Relaxed surfaces of WSeS (C2/m)

Miller indices refer to the conventional cell with roughly a = 5.6 Å, b = 9.7 Å, c = 12.9 Å, beta = 90.1°. A slab's termination, or an adsorbate's site, needn't be the most stable one. Unless it was free, the lattice is the bulk crystal's, which may come from another functional.

A (001) slab (6 S, 6 Se and 6 W atoms), relaxed in r2SCAN+rVV10:
18
Lattice="5.5961 0 0 2.7997 4.8454 0 0 0 24.7227" pbc="T T F"
Se 3.709 3.269 7.357
S 3.708 0.037 7.563
S 6.509 1.653 7.563
W 1.842 0.035 9.083
W 4.641 1.655 9.079
W 7.443 3.268 9.083
S 3.711 3.266 10.596
Se 3.711 0.041 10.792
Se 6.504 1.652 10.792
Se 1.875 3.222 13.931
Se 4.668 4.834 13.931
S 4.668 1.608 14.127
W 0.936 1.607 15.64
W 3.738 3.219 15.644
W 6.537 4.839 15.64
S 1.87 3.222 17.16
S 4.671 4.838 17.16
Se 4.67 1.605 17.366

A (001) slab (6 S, 6 Se and 6 W atoms), relaxed in r2SCAN+rVV10:
18
Lattice="5.5961 0 0 2.7997 4.8454 0 0 0 24.5399" pbc="T T F"
Se 1.876 3.217 7.359
Se 4.672 4.831 7.359
S 4.671 1.602 7.561
W 0.941 1.602 9.069
W 3.74 3.216 9.072
W 6.538 4.832 9.069
S 1.872 3.217 10.592
S 4.674 4.834 10.592
Se 4.674 1.598 10.791
Se 3.688 3.306 13.749
S 3.688 0.07 13.948
S 6.49 1.687 13.948
W 1.824 0.072 15.471
W 4.622 1.687 15.468
W 7.421 3.302 15.471
S 3.691 3.302 16.979
Se 3.69 0.073 17.181
Se 6.487 1.687 17.181

A (001) slab (12 S, 12 Se and 12 W atoms), relaxed in r2SCAN+rVV10 with the first 18 atoms held:
36
Lattice="5.5961 0 0 2.7997 4.8454 0 0 0 37.6499" pbc="T T F"
Se 1.88 3.216 13.925
Se 4.67 4.827 13.925
S 4.671 1.603 14.121
W 0.941 1.601 15.631
W 3.741 3.215 15.639
W 6.539 4.832 15.631
S 1.871 3.216 17.155
S 4.675 4.834 17.155
Se 4.675 1.596 17.353
Se 3.687 3.308 20.297
S 3.687 0.07 20.495
S 6.491 1.688 20.495
W 1.823 0.072 22.019
W 4.621 1.689 22.011
W 7.421 3.303 22.019
S 3.691 3.301 23.529
Se 3.692 0.077 23.725
Se 6.482 1.688 23.725
Se 3.709 3.269 7.357
S 3.708 0.037 7.563
S 6.509 1.653 7.563
W 1.842 0.035 9.083
W 4.641 1.655 9.079
W 7.443 3.268 9.083
S 3.711 3.266 10.596
Se 3.711 0.041 10.792
Se 6.504 1.652 10.792
Se 1.851 0.017 26.858
Se 7.455 3.251 26.858
S 4.651 1.637 27.054
W 3.72 0.023 28.567
W 6.515 1.636 28.567
W 3.721 3.249 28.571
S 1.854 0.022 30.087
S 7.45 3.251 30.087
Se 4.653 1.635 30.293

A (001) slab (12 S, 12 Se and 12 W atoms), relaxed in r2SCAN+rVV10 with the first 18 atoms held:
36
Lattice="5.5961 0 0 2.7997 4.8454 0 0 0 37.4671" pbc="T T F"
Se 3.687 3.308 13.742
S 3.687 0.07 13.94
S 6.491 1.688 13.94
W 1.823 0.072 15.464
W 4.621 1.689 15.456
W 7.421 3.303 15.464
S 3.691 3.301 16.974
Se 3.692 0.077 17.17
Se 6.482 1.688 17.17
Se 1.854 0.011 20.297
Se 7.459 3.245 20.297
S 4.654 1.632 20.493
W 3.723 0.015 22.004
W 6.52 1.63 22.004
W 3.724 3.244 22.011
S 1.859 0.018 23.527
S 7.45 3.245 23.527
Se 4.658 1.625 23.725
Se 1.876 3.217 7.359
Se 4.672 4.831 7.359
S 4.671 1.602 7.561
W 0.941 1.602 9.069
W 3.74 3.216 9.072
W 6.538 4.832 9.069
S 1.872 3.217 10.592
S 4.674 4.834 10.592
Se 4.674 1.598 10.791
Se 3.671 3.335 26.676
S 3.671 0.099 26.875
S 6.474 1.716 26.875
W 1.807 0.101 28.398
W 4.605 1.717 28.395
W 7.404 3.331 28.398
S 3.674 3.331 29.906
Se 3.673 0.102 30.108
Se 6.47 1.716 30.108
